Relaxed point defects in Ir4GeAs3 (Pm)

Each is one defect in a periodic cell, named by the atoms that it adds and removes. Nearby atoms may have rearranged, and its site needn't be the most stable one. Unless it was free, the lattice is the bulk crystal's, which may come from another functional.

One interstitial H atom (As6Ge2HIr8), relaxed in r2SCAN with the lattice free:
17
Lattice="5.3562 -7.503 -6.0101 -10.8197 11.18 5.9985 -5.1163 15.1994 5.9831" pbc="T T T"
Ir 2.688 -3.956 -4.209
Ge 1.127 0.017 -2.427
Ir 0.208 2.008 -1.248
As -1.596 3.689 -0.55
As -3.643 5.504 0.521
Ir -2.593 7.333 1.77
As -6.198 9.487 2.454
H -7.357 11.887 3.036
Ge -4.08 11.392 3.563
Ir -7.949 9.215 4.144
Ir -7.789 13.124 4.152
Ir -5.028 13.368 4.782
As -6.826 15.057 5.444
As -8.843 16.909 6.547
Ir -10.69 15.173 7.127
Ir -10.605 19.009 7.158
As -11.324 20.971 8.441
